Relaxed crystal structures

NaLi2VO4 (I-42m), relaxed in r2SCAN:
{"group": "I-42m", "cell": {"a": 4.979, "c": 7.269}, "sites": [["Na", "2a", 0, 0, 0], ["Li", "4d", 0, 0.5, 0.25], ["V", "2b", 0, 0, 0.5], ["O", "8i", 0.2004, 0.2004, 0.3661]]}

Li2MgSiO4 (Pmn21), relaxed in r2SCAN:
{"group": "Pmn2_1", "cell": {"a": 6.151, "b": 5.365, "c": 4.894}, "sites": [["Li", "4b", 0.2487, 0.3325, 0.986], ["Mg", "2a", 0.5, 0.8384, 0.9855], ["Si", "2a", 0, 0.8249, -0.0051], ["O", "4b", 0.2199, 0.6827, 0.8872], ["O", "2a", 0, 0.1157, 0.8882], ["O", "2a", 0.5, 0.1743, 0.8289]]}
